Relaxed structures: Ag(001) on BaO(001) (rock salt structure)

The metal film is strained to fit the substrate, and the learned potential PET-MAD placed it. DFT then relaxed the substrate's upper half and the film's two nearest planes, with the rest of the film rigid.

The substrate's slab alone (15 Ba and 15 O atoms), relaxed in r2SCAN+rVV10:
30
Lattice="3.9016 7.8033 0 -7.8033 3.9016 0 0 0 25.7342" pbc="T T F"
Ba -1.952 1.947 5.5
Ba -5.854 5.848 5.5
Ba -1.952 5.848 5.5
Ba 1.949 5.848 5.5
Ba -1.952 9.75 5.5
O -3.928 3.886 5.596
O -0.027 3.886 5.596
O -3.928 7.787 5.596
O -0.027 7.787 5.596
O 3.875 7.787 5.596
Ba 0 0 8.231
O -1.951 1.951 8.231
Ba -3.902 3.902 8.231
Ba 0 3.902 8.231
O -5.853 5.852 8.231
O -1.951 5.852 8.231
O 1.951 5.852 8.231
Ba -3.902 7.803 8.231
Ba 0 7.803 8.231
O -1.951 9.754 8.231
O -7.78 3.908 10.861
O -3.879 3.908 10.861
O 0.023 3.908 10.861
O -3.879 7.81 10.861
O 0.023 7.81 10.861
Ba -1.954 1.951 10.954
Ba -5.855 5.853 10.954
Ba -1.954 5.853 10.954
Ba 1.948 5.853 10.954
Ba -1.954 9.755 10.954

The strained film alone (36 Ag atoms), relaxed in r2SCAN+rVV10:
36
Lattice="3.9016 7.8033 0 -7.8033 3.9016 0 0 0 25.7342" pbc="T T F"
Ag -1.001 2.336 13.258
Ag -3.602 3.636 13.258
Ag -6.203 4.937 13.258
Ag 0.299 4.937 13.258
Ag -2.302 6.237 13.258
Ag -4.903 7.538 13.258
Ag 1.6 7.538 13.258
Ag -1.001 8.838 13.258
Ag -3.602 10.139 13.258
Ag -0.35 0.385 15.245
Ag -2.952 1.686 15.245
Ag -5.553 2.986 15.245
Ag 0.95 2.986 15.245
Ag -1.651 4.287 15.245
Ag -4.252 5.587 15.245
Ag 2.251 5.587 15.245
Ag -0.35 6.888 15.245
Ag -2.951 8.188 15.245
Ag -0.999 2.338 17.27
Ag -3.6 3.638 17.27
Ag -6.201 4.939 17.27
Ag 0.302 4.939 17.27
Ag -2.3 6.239 17.27
Ag -4.901 7.54 17.27
Ag 1.602 7.54 17.27
Ag -0.999 8.84 17.27
Ag -3.6 10.141 17.27
Ag -0.349 0.387 19.308
Ag -2.95 1.687 19.308
Ag -5.551 2.988 19.308
Ag 0.952 2.988 19.308
Ag -1.649 4.288 19.308
Ag -4.25 5.589 19.308
Ag 2.252 5.589 19.308
Ag -0.349 6.89 19.308
Ag -2.95 8.19 19.308
